Relaxed structures: Cr3MnGa2

One point defect at a time was put into Cr3MnGa2: Cr-on-Mn antisite; Ga-on-Mn antisite. The perfect cell has 24 atoms. Its lattice was held, and the atoms relaxed.

A neutral Cr-on-Mn antisite in Cr3MnGa2 (P4mm), 24-atom cell, relaxed in r2SCAN:
{"group": "I4mm", "cell": {"a": 5.825, "c": 17.008}, "sites": [["Cr", "2a", 0, 0, 0.0006], ["Cr", "2a", 0, 0, 0.3179], ["Cr", "2a", 0, 0, 0.5007], ["Cr", "4b", 0, 0.5, 0.0005], ["Cr", "8c", 0.2498, 0.2498, 0.7508], ["Cr", "8c", 0.2499, 0.2499, 0.5675], ["Ga", "2a", 0, 0, 0.1593], ["Ga", "2a", 0, 0, 0.6594], ["Ga", "4b", 0, 0.5, 0.1592], ["Ga", "8c", 0.2494, 0.2494, 0.909], ["Mn", "2a", 0, 0, 0.8201], ["Mn", "4b", 0, 0.5, 0.3188]]}

A neutral Cr-on-Mn antisite in Cr3MnGa2 (P4mm), 24-atom cell, relaxed in PBEsol:
{"group": "I4mm", "cell": {"a": 5.81, "c": 16.883}, "sites": [["Cr", "2a", 0, 0, 0.0005], ["Cr", "2a", 0, 0, 0.3182], ["Cr", "2a", 0, 0, 0.5006], ["Cr", "4b", 0, 0.5, 0.0004], ["Cr", "8c", 0.2498, 0.2498, 0.7503], ["Cr", "8c", 0.25, 0.25, 0.5677], ["Ga", "2a", 0, 0, 0.1592], ["Ga", "2a", 0, 0, 0.6594], ["Ga", "4b", 0, 0.5, 0.1593], ["Ga", "8c", 0.2496, 0.2496, 0.9089], ["Mn", "2a", 0, 0, 0.8207], ["Mn", "4b", 0, 0.5, 0.3194]]}

A neutral Ga-on-Mn antisite in Cr3MnGa2 (P4mm), 24-atom cell, spin-polarized, relaxed in r2SCAN (doubtful):
{"group": "I4mm", "cell": {"a": 5.825, "c": 17.008}, "sites": [["Cr", "2a", 0, 0, 0.4979], ["Cr", "2a", 0, 0, 0.9976], ["Cr", "4b", 0, 0.5, 0.496], ["Cr", "8c", 0.2475, 0.2475, 0.7452], ["Cr", "8c", 0.2496, 0.2496, 0.0703], ["Ga", "2a", 0, 0, 0.1569], ["Ga", "2a", 0, 0, 0.3249], ["Ga", "2a", 0, 0, 0.6572], ["Ga", "4b", 0, 0.5, 0.1596], ["Ga", "8c", 0.248, 0.248, 0.9093], ["Mn", "2a", 0, 0, 0.8246], ["Mn", "4b", 0, 0.5, 0.3274]]}

A neutral Ga-on-Mn antisite in Cr3MnGa2 (P4mm), 24-atom cell, spin-polarized, relaxed in PBEsol (doubtful):
{"group": "I4mm", "cell": {"a": 5.81, "c": 16.883}, "sites": [["Cr", "2a", 0, 0, 0.0016], ["Cr", "2a", 0, 0, 0.4982], ["Cr", "4b", 0, 0.5, 0.4999], ["Cr", "8c", 0.2438, 0.2438, 0.7473], ["Cr", "8c", 0.2497, 0.2497, 0.5684], ["Ga", "2a", 0, 0, 0.1576], ["Ga", "2a", 0, 0, 0.3264], ["Ga", "2a", 0, 0, 0.6564], ["Ga", "4b", 0, 0.5, 0.1583], ["Ga", "8c", 0.2426, 0.2426, 0.9111], ["Mn", "2a", 0, 0, 0.8227], ["Mn", "4b", 0, 0.5, 0.3191]]}
